Relaxed structures from a DFT study of Sc on In's site at the antiphase boundary on (110) in InP (F-43m)

They can include metastable forms and reference structures, such as a clean host or a free molecule. Learned potentials proposed many of the starting structures, and made any amorphous part.

A guest at one site (In95P96Sc), relaxed in r2SCAN:
192
Lattice="0 11.8138 0 -12.5304 0 0 0 0 33.4291" pbc="T T T"
P -8.353 4.756 0.997
P -4.176 4.756 0.997
P 0.001 4.758 1.002
P -8.355 10.667 0.998
P -4.175 10.667 0.998
P 0.001 10.666 1.004
In -10.442 3.281 1.077
In -6.265 3.281 1.076
In -2.087 3.281 1.077
In -10.441 9.19 1.08
In -6.265 9.195 1.071
In -2.088 9.19 1.08
In -8.352 0.328 3.078
In -4.177 0.328 3.078
In 0.001 0.324 3.085
In -8.348 6.247 3.066
In -4.181 6.247 3.066
In 0 6.24 3.08
P -10.441 1.804 3.176
P -6.265 1.803 3.173
P -2.089 1.804 3.176
P -10.44 7.713 3.176
P -6.265 7.722 3.168
P -2.089 7.713 3.176
P -8.336 4.784 5.146
P -4.193 4.784 5.146
P 0.001 4.763 5.153
P 0.001 10.641 5.166
P -8.351 10.673 5.156
P -4.178 10.673 5.156
In -10.416 3.326 5.253
In -6.265 3.294 5.268
In -2.113 3.326 5.253
In -10.424 9.187 5.286
In -6.265 9.203 5.272
In -2.105 9.187 5.286
Sc 0 0.423 7.112
In -8.325 0.167 7.35
In -4.205 0.167 7.35
In -8.346 6.084 7.343
In -4.183 6.084 7.343
In 0.001 6.093 7.334
P -6.265 1.727 7.358
P -10.36 1.773 7.362
P -2.17 1.773 7.362
P -10.431 7.615 7.364
P -6.265 7.629 7.361
P -2.098 7.615 7.364
In 0.001 10.216 9.188
P -10.46 8.61 9.344
P -2.069 8.611 9.344
P -10.433 2.714 9.364
P -6.265 2.696 9.354
P -2.096 2.714 9.364
In -8.343 4.247 9.389
In -4.187 4.247 9.389
In 0.001 4.248 9.375
P -6.265 8.606 9.353
In -8.365 10.126 9.381
In -4.165 10.126 9.381
In -10.459 1.11 11.44
In -6.265 1.115 11.438
In -2.07 1.11 11.44
In -10.443 7.041 11.427
In -6.265 7.036 11.444
In -2.086 7.041 11.427
P 0 11.441 11.485
P -8.357 11.472 11.549
P -4.172 11.472 11.549
P -8.352 5.574 11.561
P -4.177 5.574 11.561
P 0 5.571 11.552
P -10.443 2.618 13.526
P -6.265 2.617 13.528
P -2.086 2.618 13.526
P -10.444 8.53 13.525
P -6.265 8.533 13.534
P -2.086 8.53 13.525
In -8.354 4.09 13.627
In -4.175 4.09 13.627
In 0.001 4.094 13.624
In -8.356 10.002 13.626
In -4.173 10.002 13.626
In 0 10.011 13.591
In -10.445 1.144 15.623
In -6.265 1.143 15.625
In -2.085 1.144 15.623
In -6.265 7.05 15.625
In -10.443 7.053 15.62
In -2.087 7.053 15.62
P -8.355 5.576 15.701
P -4.175 5.576 15.702
P 0.001 5.577 15.701
P -8.354 11.485 15.702
P -4.175 11.485 15.703
P 0.001 11.48 15.685
P -10.442 2.623 17.714
P -6.265 2.624 17.715
P -2.087 2.623 17.714
P -10.442 8.53 17.713
P -6.265 8.529 17.715
P -2.088 8.53 17.713
In -8.354 4.098 17.792
In -4.175 4.098 17.792
In 0.001 4.099 17.791
In -8.353 10.005 17.791
In -4.176 10.005 17.791
In 0.001 10.006 17.781
In -10.442 1.14 19.79
In -6.265 1.141 19.79
In -2.087 1.14 19.79
In -10.442 7.049 19.789
In -6.265 7.048 19.791
In -2.087 7.049 19.789
P -8.354 5.574 19.889
P -4.176 5.574 19.889
P 0.001 5.575 19.889
P -8.353 11.481 19.888
P -4.176 11.481 19.888
P 0.001 11.479 19.882
P -10.442 2.612 21.867
P -6.265 2.613 21.868
P -2.088 2.612 21.867
P -10.442 8.52 21.867
P -6.265 8.52 21.868
P -2.088 8.52 21.867
In -8.354 4.079 21.981
In -4.176 4.079 21.981
In 0.001 4.079 21.981
In -8.353 9.986 21.981
In -4.176 9.986 21.981
In 0.001 9.986 21.979
In -10.442 1.287 24.047
In -6.265 1.287 24.047
In -2.088 1.287 24.047
In -10.442 7.194 24.047
In -6.265 7.193 24.047
In -2.088 7.194 24.047
P -8.353 5.656 24.069
P -4.176 5.656 24.069
P 0.001 5.656 24.069
P -8.353 11.563 24.069
P -4.176 11.563 24.069
P 0.001 11.563 24.068
In -10.442 3.14 26.08
In -6.265 3.14 26.08
In -2.088 3.14 26.08
P -8.353 4.678 26.06
P -4.176 4.678 26.06
P 0.001 4.678 26.061
In -10.441 9.047 26.08
In -6.265 9.047 26.08
In -2.088 9.047 26.08
P -8.353 10.585 26.06
P -4.176 10.585 26.06
P 0.001 10.585 26.06
In -8.353 0.348 28.146
In -4.176 0.348 28.146
In 0.001 0.348 28.147
In -8.353 6.256 28.145
In -4.176 6.256 28.145
In 0.001 6.256 28.146
P -10.442 1.815 28.262
P -6.265 1.815 28.262
P -2.088 1.815 28.262
P -10.442 7.722 28.262
P -6.265 7.722 28.261
P -2.088 7.722 28.262
P -8.353 4.761 30.24
P -4.176 4.761 30.24
P 0.001 4.762 30.241
P -8.353 10.667 30.241
P -4.176 10.667 30.241
P 0.001 10.668 30.244
In -10.442 3.287 30.337
In -6.265 3.287 30.337
In -2.087 3.287 30.337
In -10.442 9.193 30.339
In -6.265 9.193 30.337
In -2.088 9.193 30.339
In -8.354 0.33 32.336
In -4.176 0.33 32.336
In 0.001 0.331 32.339
In -8.354 6.236 32.336
In -4.176 6.236 32.336
In 0.001 6.236 32.339
P -10.442 1.806 32.415
P -6.265 1.805 32.414
P -2.088 1.805 32.415
P -10.442 7.712 32.418
P -6.265 7.711 32.414
P -2.087 7.712 32.418

A guest at one site (In95P96Sc), relaxed in r2SCAN:
192
Lattice="0 11.8138 0 -12.5304 0 0 0 0 33.4291" pbc="T T T"
P -8.354 4.762 0.997
P -4.177 4.762 0.998
P 0 4.762 0.997
P -8.353 10.669 0.992
P -4.177 10.672 0.995
P -0.001 10.669 0.992
In -10.442 3.283 1.07
In -6.265 3.286 1.077
In -2.089 3.286 1.077
In -10.442 9.195 1.072
In -6.263 9.197 1.07
In -2.091 9.197 1.07
In -12.523 0.338 3.067
In -8.362 0.338 3.067
In -4.177 0.334 3.076
In -4.177 6.246 3.073
In -8.348 6.253 3.07
In -0.006 6.253 3.07
P -10.442 1.827 3.182
P -6.266 1.807 3.172
P -2.088 1.807 3.172
P -10.442 7.721 3.168
P -6.263 7.726 3.168
P -2.091 7.726 3.168
P -12.517 4.758 5.128
P -8.367 4.758 5.128
P -4.177 4.771 5.147
P -12.526 10.684 5.152
P -8.358 10.684 5.152
P -4.177 10.674 5.153
Sc -10.442 3.287 5.294
In -6.265 3.309 5.263
In -2.088 3.309 5.263
In -10.442 9.211 5.265
In -6.271 9.213 5.268
In -2.082 9.213 5.268
In -12.522 0.189 7.339
In -8.362 0.189 7.339
In -4.177 0.193 7.33
In -12.528 6.078 7.319
In -8.356 6.077 7.32
In -4.177 6.09 7.331
P -10.442 7.625 7.346
P -6.269 7.624 7.349
P -2.085 7.624 7.349
P -10.442 1.747 7.41
P -6.269 1.728 7.352
P -2.085 1.728 7.352
P -6.267 2.703 9.346
P -2.087 2.703 9.346
P -10.442 8.603 9.338
P -6.265 8.603 9.34
P -2.088 8.603 9.34
P -10.442 2.695 9.403
In -12.526 4.24 9.375
In -8.358 4.24 9.375
In -4.177 4.238 9.366
In -8.353 10.141 9.366
In -4.177 10.145 9.357
In 0 10.141 9.366
In -6.265 1.123 11.43
In -2.089 1.123 11.43
In -10.442 7.034 11.432
In -6.263 7.033 11.433
In -2.09 7.033 11.433
In -10.442 1.115 11.465
P -4.177 5.565 11.546
P -8.351 11.466 11.549
P -4.177 11.468 11.542
P -0.002 11.466 11.549
P -8.352 5.57 11.552
P -0.001 5.57 11.551
P -10.442 2.621 13.545
P -6.265 2.618 13.525
P -2.088 2.618 13.525
P -10.442 8.527 13.527
P -6.263 8.526 13.528
P -2.091 8.526 13.528
In -8.352 4.094 13.626
In -4.177 4.093 13.623
In -0.001 4.094 13.626
In -8.351 9.998 13.626
In -4.177 10.003 13.623
In -0.002 9.998 13.626
In -10.442 1.143 15.635
In -6.265 1.145 15.623
In -2.088 1.145 15.623
In -10.442 7.051 15.623
In -6.264 7.05 15.624
In -2.089 7.05 15.624
P -8.353 5.576 15.702
P -4.176 5.574 15.7
P 0 5.576 15.702
P -8.353 11.482 15.702
P -4.176 11.484 15.7
P 0 11.482 15.702
P -10.442 2.624 17.721
P -6.265 2.623 17.714
P -2.088 2.623 17.714
P -10.442 8.53 17.714
P -6.264 8.53 17.714
P -2.089 8.53 17.714
In -8.353 4.098 17.793
In -4.176 4.097 17.792
In 0 4.098 17.793
In -8.353 10.004 17.792
In -4.176 10.006 17.791
In 0 10.004 17.792
In -10.442 1.141 19.795
In -6.265 1.141 19.791
In -2.088 1.142 19.791
In -10.442 7.049 19.791
In -6.264 7.049 19.791
In -2.089 7.049 19.791
P -8.353 5.575 19.889
P -4.177 5.574 19.888
P 0 5.575 19.889
P -8.353 11.481 19.888
P -4.177 11.482 19.887
P 0 11.481 19.888
P -10.442 2.614 21.869
P -6.265 2.614 21.866
P -2.088 2.614 21.866
P -10.442 8.521 21.867
P -6.265 8.521 21.867
P -2.089 8.521 21.867
In -8.353 4.08 21.982
In -4.177 4.08 21.982
In 0 4.08 21.982
In -8.353 9.986 21.982
In -4.177 9.987 21.982
In 0 9.986 21.982
In -10.442 1.288 24.048
In -6.265 1.289 24.047
In -2.088 1.289 24.047
In -10.442 7.196 24.047
In -6.265 7.196 24.047
In -2.089 7.196 24.047
P -8.353 5.658 24.068
P -4.177 5.658 24.067
P 0 5.658 24.068
P -8.353 11.565 24.067
P -4.177 11.565 24.067
P 0 11.565 24.067
In -10.442 3.143 26.079
In -6.265 3.143 26.079
In -2.088 3.143 26.079
P -8.354 4.681 26.059
P -4.177 4.68 26.059
P 0 4.681 26.059
In -10.442 9.05 26.079
In -6.265 9.05 26.079
In -2.089 9.05 26.079
P -8.353 10.587 26.059
P -4.177 10.588 26.059
P 0 10.587 26.059
In -8.354 0.352 28.144
In -4.177 0.352 28.145
In 0 0.352 28.144
In -8.353 6.259 28.144
In -4.177 6.259 28.145
In 0 6.259 28.144
P -10.442 1.818 28.259
P -6.265 1.818 28.26
P -2.088 1.818 28.26
P -10.442 7.725 28.26
P -6.265 7.725 28.259
P -2.089 7.725 28.259
P -8.353 4.765 30.238
P -4.177 4.764 30.239
P -0.001 4.765 30.238
P -8.354 10.671 30.238
P -4.177 10.671 30.239
P 0 10.671 30.238
In -10.442 3.292 30.332
In -6.265 3.29 30.336
In -2.088 3.29 30.336
In -10.442 9.196 30.336
In -6.265 9.197 30.336
In -2.088 9.197 30.336
In -8.354 0.335 32.333
In -4.177 0.336 32.334
In 0 0.335 32.333
In -8.354 6.239 32.336
In -4.177 6.239 32.336
In 0 6.239 32.336
P -10.442 1.81 32.407
P -6.265 1.81 32.413
P -2.088 1.81 32.413
P -10.442 7.714 32.412
P -6.265 7.715 32.411
P -2.089 7.715 32.411

A guest at one site (In95P96Sc), relaxed in r2SCAN:
192
Lattice="0 11.8138 0 -12.5304 0 0 0 0 33.4291" pbc="T T T"
P -8.35 4.761 0.996
P -4.179 4.761 0.996
P 0.001 4.757 0.999
P -8.355 10.668 1
P -4.174 10.668 1
P 0.001 10.675 1.015
In -10.436 3.286 1.077
In -6.265 3.282 1.074
In -2.093 3.286 1.077
In -10.446 9.191 1.072
In -6.265 9.196 1.075
In -2.083 9.191 1.073
In -8.35 0.339 3.076
In -4.18 0.339 3.076
Sc 0 0.354 3.094
In -8.351 6.243 3.073
In -4.178 6.243 3.072
In 0.001 6.24 3.075
P -10.435 1.816 3.179
P -6.265 1.811 3.174
P -2.095 1.816 3.179
P -10.44 7.713 3.17
P -6.265 7.718 3.17
P -2.089 7.712 3.17
P 0.001 10.654 5.131
P -8.344 4.782 5.157
P -4.185 4.782 5.157
P 0 4.77 5.153
P -8.354 10.675 5.15
P -4.175 10.675 5.151
In -10.429 3.317 5.265
In -6.265 3.304 5.27
In -2.101 3.317 5.265
In -10.436 9.198 5.271
In -6.264 9.211 5.266
In -2.092 9.198 5.271
In -8.355 0.188 7.33
In -4.174 0.188 7.33
In 0 0.179 7.319
P -10.443 1.726 7.344
P -2.086 1.726 7.345
In -8.347 6.098 7.34
In -4.182 6.098 7.34
In 0.001 6.094 7.332
P -6.265 1.724 7.353
P -10.439 7.629 7.358
P -6.265 7.639 7.358
P -2.091 7.629 7.358
P -10.443 2.699 9.339
P -6.265 2.701 9.345
P -2.087 2.699 9.34
P -10.442 8.613 9.346
P -6.265 8.616 9.349
P -2.088 8.613 9.347
In -8.354 4.237 9.366
In -4.176 4.237 9.366
In 0 4.239 9.363
In -8.354 10.152 9.366
In -4.176 10.152 9.366
In 0 10.151 9.364
In -10.441 1.128 11.43
In -6.265 1.126 11.432
In -2.088 1.128 11.43
In -10.442 7.034 11.431
In -6.265 7.033 11.431
In -2.088 7.033 11.431
P -8.354 5.567 11.545
P -4.176 5.567 11.545
P 0 5.566 11.544
P -8.354 11.475 11.548
P -4.176 11.475 11.548
P 0 11.476 11.545
P -10.442 2.622 13.524
P -6.265 2.623 13.526
P -2.088 2.622 13.524
P -10.442 8.528 13.525
P -6.265 8.528 13.525
P -2.088 8.528 13.525
In -8.354 4.097 13.623
In -4.176 4.096 13.622
In 0 4.097 13.622
In -8.353 10.002 13.623
In -4.177 10.002 13.623
In 0 10.003 13.621
In -10.442 1.146 15.621
In -6.265 1.146 15.622
In -2.088 1.146 15.621
In -10.442 7.053 15.622
In -6.265 7.053 15.623
In -2.088 7.053 15.623
P -8.354 5.578 15.7
P -4.176 5.578 15.699
P 0 5.578 15.699
P -8.353 11.485 15.699
P -4.177 11.484 15.699
P 0 11.484 15.698
P -10.442 2.624 17.712
P -6.265 2.624 17.713
P -2.088 2.624 17.712
P -10.442 8.531 17.713
P -6.265 8.531 17.713
P -2.088 8.531 17.713
In -8.353 4.099 17.79
In -4.176 4.099 17.79
In 0 4.099 17.79
In -8.353 10.007 17.791
In -4.176 10.007 17.791
In 0 10.007 17.79
In -10.442 1.143 19.79
In -6.265 1.143 19.79
In -2.088 1.143 19.79
In -10.442 7.05 19.79
In -6.265 7.049 19.79
In -2.088 7.05 19.79
P -8.353 5.575 19.887
P -4.176 5.575 19.887
P 0 5.575 19.887
P -8.353 11.482 19.887
P -4.176 11.482 19.887
P 0 11.482 19.887
P -10.442 2.614 21.866
P -6.265 2.614 21.866
P -2.088 2.614 21.866
P -10.441 8.521 21.867
P -6.265 8.521 21.866
P -2.088 8.521 21.867
In -8.353 4.08 21.981
In -4.176 4.08 21.981
In 0.001 4.08 21.981
In -8.353 9.987 21.981
In -4.176 9.987 21.981
In 0.001 9.987 21.981
In -10.441 1.289 24.047
In -6.265 1.289 24.047
In -2.088 1.289 24.047
In -10.441 7.196 24.048
In -6.265 7.196 24.047
In -2.088 7.195 24.048
P -8.353 5.658 24.067
P -4.176 5.658 24.067
P 0.001 5.658 24.068
P -8.353 11.565 24.068
P -4.176 11.565 24.068
P 0.001 11.565 24.068
In -10.441 3.142 26.08
In -6.265 3.142 26.08
In -2.088 3.142 26.08
P -8.353 4.68 26.059
P -4.176 4.68 26.059
P 0.001 4.68 26.06
In -10.441 9.049 26.08
In -6.265 9.049 26.08
In -2.088 9.049 26.081
P -8.353 10.587 26.06
P -4.176 10.587 26.06
P 0.001 10.587 26.06
In -8.353 0.35 28.146
In -4.176 0.35 28.146
In 0.001 0.352 28.145
In -8.353 6.257 28.146
In -4.176 6.257 28.146
In 0.001 6.257 28.146
P -10.441 1.817 28.261
P -6.264 1.816 28.26
P -2.088 1.817 28.261
P -10.442 7.724 28.261
P -6.264 7.723 28.261
P -2.087 7.724 28.261
P -8.353 4.761 30.239
P -4.176 4.761 30.239
P 0.001 4.763 30.241
P -8.353 10.669 30.24
P -4.176 10.669 30.24
P 0.001 10.669 30.239
In -10.442 3.287 30.339
In -6.264 3.287 30.337
In -2.087 3.287 30.339
In -10.441 9.195 30.338
In -6.264 9.196 30.337
In -2.087 9.195 30.338
In -8.354 0.331 32.338
In -4.175 0.331 32.338
In 0.001 0.323 32.34
In -8.351 6.238 32.334
In -4.178 6.239 32.334
In 0.001 6.237 32.339
P -10.443 1.805 32.415
P -6.264 1.805 32.413
P -2.086 1.805 32.415
P -10.44 7.711 32.413
P -6.265 7.715 32.414
P -2.089 7.711 32.413

A guest at one site (In95P96Sc), relaxed in r2SCAN:
192
Lattice="0 11.8138 0 -12.5304 0 0 0 0 33.4291" pbc="T T T"
P -12.525 4.758 0.993
P -8.359 4.757 0.993
P -4.176 4.759 0.997
P -12.529 10.668 1
P -8.354 10.669 1
P -4.176 10.667 1
Sc -10.442 3.279 1.078
In -6.264 3.288 1.075
In -2.089 3.288 1.075
In -10.441 9.191 1.076
In -6.266 9.194 1.077
In -2.086 9.193 1.077
In -12.526 0.332 3.084
In -8.356 0.332 3.084
In -4.176 0.337 3.076
In -8.349 6.24 3.073
In -4.176 6.239 3.075
In -0.004 6.241 3.073
P -10.441 1.813 3.185
P -6.266 1.809 3.172
P -2.086 1.808 3.172
P -10.442 7.713 3.171
P -6.263 7.716 3.173
P -2.09 7.716 3.174
P -8.353 4.77 5.154
P -4.176 4.769 5.153
P 0.001 4.77 5.153
P -8.35 10.671 5.156
P -4.177 10.676 5.152
P -0.003 10.671 5.156
In -10.442 3.3 5.281
In -6.265 3.303 5.266
In -2.087 3.303 5.266
In -10.442 9.208 5.265
In -6.262 9.207 5.27
In -2.091 9.207 5.27
In -8.353 0.188 7.334
In -4.177 0.188 7.333
In 0 0.188 7.334
In -8.354 6.095 7.334
In -4.176 6.093 7.334
In 0 6.094 7.334
P -10.442 1.725 7.361
P -6.265 1.726 7.354
P -2.088 1.726 7.353
P -10.442 7.633 7.354
P -6.264 7.631 7.356
P -2.089 7.631 7.356
P -6.265 2.703 9.346
P -2.088 2.703 9.346
P -10.442 8.611 9.346
P -6.265 8.611 9.346
P -2.088 8.611 9.347
P -10.442 2.704 9.351
In -8.354 4.242 9.367
In -4.176 4.24 9.367
In 0 4.241 9.367
In -8.353 10.148 9.367
In -4.176 10.149 9.366
In 0 10.148 9.367
In -10.442 1.126 11.435
In -6.265 1.127 11.432
In -2.088 1.127 11.432
In -10.442 7.034 11.432
In -6.265 7.034 11.432
In -2.088 7.034 11.433
P -8.353 5.568 11.548
P -4.176 5.567 11.547
P 0 5.568 11.547
P -8.353 11.474 11.547
P -4.177 11.475 11.547
P 0 11.474 11.548
P -10.442 2.622 13.527
P -6.265 2.622 13.526
P -2.088 2.622 13.526
P -10.442 8.529 13.526
P -6.265 8.529 13.526
P -2.088 8.529 13.527
In -8.353 4.096 13.624
In -4.176 4.096 13.623
In 0 4.096 13.624
In -8.353 10.003 13.624
In -4.177 10.003 13.623
In 0 10.003 13.624
In -10.442 1.146 15.623
In -6.265 1.146 15.623
In -2.088 1.146 15.623
In -10.442 7.053 15.623
In -6.265 7.053 15.623
In -2.088 7.053 15.623
P -8.353 5.578 15.701
P -4.176 5.578 15.7
P 0 5.578 15.7
P -8.353 11.485 15.7
P -4.176 11.485 15.7
P 0 11.485 15.7
P -10.441 2.625 17.714
P -6.265 2.625 17.714
P -2.088 2.625 17.714
P -10.441 8.532 17.713
P -6.265 8.532 17.713
P -2.088 8.532 17.713
In -8.353 4.1 17.791
In -4.176 4.1 17.791
In 0.001 4.1 17.791
In -8.353 10.007 17.791
In -4.176 10.007 17.791
In 0.001 10.007 17.791
In -10.441 1.143 19.79
In -6.265 1.143 19.79
In -2.088 1.143 19.791
In -10.441 7.05 19.79
In -6.265 7.05 19.79
In -2.088 7.05 19.79
P -8.353 5.576 19.888
P -4.176 5.576 19.887
P 0.001 5.576 19.887
P -8.353 11.483 19.887
P -4.176 11.483 19.887
P 0.001 11.483 19.888
P -10.441 2.615 21.866
P -6.264 2.615 21.867
P -2.088 2.615 21.867
P -10.441 8.521 21.866
P -6.264 8.521 21.866
P -2.088 8.521 21.866
In -8.353 4.081 21.982
In -4.176 4.081 21.981
In 0.001 4.081 21.982
In -8.353 9.987 21.981
In -4.176 9.988 21.981
In 0.001 9.987 21.981
In -10.441 1.288 24.046
In -6.264 1.288 24.047
In -2.088 1.288 24.047
In -10.441 7.196 24.047
In -6.265 7.196 24.047
In -2.088 7.196 24.047
P -8.353 5.658 24.068
P -4.176 5.658 24.068
P 0.001 5.658 24.068
P -8.353 11.564 24.067
P -4.176 11.564 24.067
P 0.001 11.564 24.067
In -10.441 3.143 26.076
In -6.265 3.143 26.079
In -2.087 3.142 26.079
P -8.353 4.68 26.059
P -4.176 4.68 26.059
P 0.001 4.68 26.059
In -10.441 9.048 26.08
In -6.265 9.049 26.079
In -2.088 9.049 26.08
P -8.353 10.587 26.059
P -4.176 10.587 26.059
P 0.001 10.587 26.059
In -8.353 0.351 28.145
In -4.176 0.353 28.144
In 0.001 0.351 28.145
In -8.353 6.255 28.148
In -4.176 6.256 28.146
In 0.001 6.255 28.148
P -10.441 1.818 28.256
P -6.265 1.818 28.26
P -2.088 1.818 28.26
P -10.441 7.722 28.26
P -6.264 7.722 28.259
P -2.088 7.722 28.259
P -12.529 4.762 30.243
P -8.354 4.761 30.243
P -4.176 4.761 30.24
P -8.352 10.665 30.235
P -4.176 10.673 30.238
P -0.001 10.665 30.235
In -10.441 3.282 30.337
In -6.265 3.288 30.339
In -2.087 3.288 30.338
In -10.441 9.193 30.338
In -6.261 9.195 30.333
In -2.091 9.196 30.333
In -12.529 0.325 32.33
In -8.353 0.325 32.33
In -4.176 0.332 32.338
In -8.345 6.244 32.338
In -4.176 6.238 32.336
In -0.007 6.245 32.337
P -10.441 1.803 32.42
P -6.266 1.804 32.414
P -2.086 1.804 32.414
P -10.441 7.713 32.414
P -6.26 7.72 32.412
P -2.092 7.72 32.411
